Relaxed structures: Ima2 Ba2In2O5(100) on P42/mnm MgH2(110)

1 cell of Ba2In2O5(100) on 2 of MgH2(110), with [001] along [001]; the film is strained by +3.4% and +0.2% in the plane and −1.7% along its normal. The learned potential PET-MAD placed the film on the substrate, for up to three pairs of terminations. DFT then relaxed up to 6 Å on each side of the interface, with the rest of the substrate held and the rest of the film rigid, and the same atoms of each slab alone.

The interface (12 Ba, 48 H, 12 In, 24 Mg and 30 O atoms), relaxed in r2SCAN+rVV10:
126
Lattice="5.9754 0 0 0 6.3181 0 0 0 57.6" pbc="T T F"
H 0.012 6.309 6.568
H 2.999 6.309 6.568
Mg 1.504 6.31 7.665
Mg 4.491 6.31 7.665
H 1.497 1.965 7.8
H 4.485 1.965 7.8
H 1.497 4.335 7.779
H 4.485 4.335 7.779
Mg 0.005 3.152 8.026
Mg 2.992 3.152 8.026
H 0.001 6.309 9.082
H 2.989 6.309 9.082
H 0.001 3.158 9.869
H 2.989 3.158 9.869
Mg 0.002 6.312 10.998
Mg 2.99 6.312 10.998
H 1.495 1.239 11.065
H 4.482 1.239 11.065
Mg 1.494 3.153 11.104
Mg 4.481 3.153 11.104
H 1.495 5.068 11.072
H 4.482 5.068 11.072
H 0 3.159 12.281
H 2.988 3.159 12.281
H 0 0 12.974
H 2.988 0 12.974
Mg 1.494 0 14.207
Mg 4.481 0 14.207
H 1.494 1.926 14.207
H 4.481 1.926 14.207
Mg 0 3.159 14.207
Mg 2.988 3.159 14.207
H 1.494 4.392 14.207
H 4.481 4.392 14.207
H 0 0 15.44
H 2.988 0 15.44
H 0 3.159 16.133
H 2.988 3.159 16.133
Mg 0 0 17.366
Mg 2.988 0 17.366
H 1.494 1.233 17.366
H 4.481 1.233 17.366
Mg 1.494 3.159 17.366
Mg 4.481 3.159 17.366
H 1.494 5.085 17.366
H 4.481 5.085 17.366
H 0 3.159 18.599
H 2.988 3.159 18.599
H 0 0 19.292
H 2.988 0 19.292
Mg 1.496 0.003 20.472
Mg 4.481 0.002 20.475
H 1.497 1.922 20.506
H 4.481 1.921 20.508
Mg 0.002 3.148 20.591
Mg 2.989 3.148 20.608
H 1.497 4.398 20.559
H 4.481 4.398 20.56
H 0.004 0.058 21.669
H 2.987 0.052 21.694
H 0.004 3.083 22.533
H 2.989 3.067 22.572
Mg 2.999 0.056 23.546
Mg 0.005 6.304 23.509
H 1.461 5.081 23.59
H 4.527 5.08 23.557
H 1.467 1.19 23.774
H 4.522 1.194 23.767
Mg 1.445 3.131 23.905
Mg 4.532 3.137 23.906
H 2.988 3.275 25.094
O 0.001 3.232 25.27
In 2.973 5.228 26.039
H 0.001 2.611 26.063
O 0.031 1.782 27.697
O 2.853 4.445 27.838
Ba 2.865 1.758 28.16
Ba 5.931 4.553 28.209
In 5.903 1.547 29.868
O 4.432 3.193 29.922
O 1.449 3.137 29.958
O 1.429 6.301 30.002
O 4.408 6.304 29.971
In 2.924 4.758 30.056
Ba 2.95 1.681 31.777
Ba 5.941 4.609 31.774
O 5.776 1.926 32.237
O 2.784 4.365 32.236
O 2.166 0.702 34.095
In 0.114 1.145 34.096
In 3.102 5.143 34.095
O 5.154 5.586 34.096
O 5.773 1.927 35.953
O 2.787 4.362 35.952
Ba 2.95 1.684 36.414
Ba 5.941 4.604 36.414
O 1.448 0.011 38.05
O 4.437 6.276 38.049
In 5.911 1.565 38.197
In 2.924 4.724 38.198
O 1.45 3.119 38.346
O 4.436 3.17 38.343
Ba 2.953 1.45 39.978
Ba 5.938 4.84 39.981
O 5.772 1.206 40.44
O 2.788 5.085 40.442
In 0.115 1.984 42.299
O 2.166 2.427 42.3
O 5.153 3.861 42.299
In 3.102 4.304 42.3
O 5.775 1.203 44.156
O 2.785 5.086 44.157
Ba 2.953 1.446 44.618
Ba 5.938 4.843 44.618
O 4.396 3.171 46.214
O 1.453 3.146 46.286
In 2.925 4.714 46.286
In 5.919 1.495 46.474
O 4.426 6.194 46.546
O 1.475 6.255 46.593
Ba 5.91 4.403 48.172
Ba 3.016 1.722 48.301
O 5.735 1.901 48.495
O 2.949 4.254 48.974
In 2.926 5.483 50.455
O 2.887 0.914 51.109

The strained slab of Ima2 Ba2In2O5(100) alone (12 Ba, 12 In and 30 O atoms), relaxed in r2SCAN+rVV10:
54
Lattice="5.9754 0 0 0 6.3181 0 0 0 40.32" pbc="T T F"
O 2.918 2.268 7.317
In 2.923 4.008 7.975
O 2.926 5.166 9.501
O 5.743 1.185 9.876
Ba 3.045 1.411 10.087
Ba 5.928 5.015 10.198
O 1.497 3.158 11.776
O 4.453 3.236 11.817
In 5.937 1.608 11.899
In 2.94 4.713 12.076
O 1.467 6.276 12.082
O 4.413 6.254 12.153
Ba 2.964 1.66 13.755
Ba 5.954 4.588 13.752
O 5.789 1.905 14.215
O 2.798 4.344 14.214
O 2.179 0.681 16.073
In 0.128 1.124 16.073
In 3.116 5.122 16.073
O 5.168 5.565 16.073
O 5.787 1.906 17.931
O 2.8 4.341 17.93
Ba 2.963 1.663 18.391
Ba 5.955 4.583 18.391
O 1.462 6.308 20.027
O 4.451 6.255 20.026
In 5.924 1.544 20.174
In 2.937 4.704 20.175
O 1.463 3.098 20.323
O 4.449 3.149 20.321
Ba 2.966 1.429 21.956
Ba 5.951 4.819 21.958
O 5.785 1.185 22.418
O 2.801 5.064 22.419
In 0.128 1.963 24.277
O 2.18 2.406 24.277
O 5.167 3.84 24.277
In 3.115 4.283 24.277
O 5.788 1.182 26.134
O 2.799 5.065 26.134
Ba 2.967 1.425 26.595
Ba 5.951 4.822 26.595
O 4.409 3.15 28.192
O 1.467 3.125 28.264
In 2.938 4.693 28.264
In 5.933 1.474 28.452
O 4.439 6.173 28.524
O 1.488 6.234 28.57
Ba 5.923 4.382 30.149
Ba 3.029 1.701 30.279
O 5.749 1.88 30.472
O 2.962 4.233 30.951
In 2.939 5.462 32.433
O 2.9 0.893 33.086
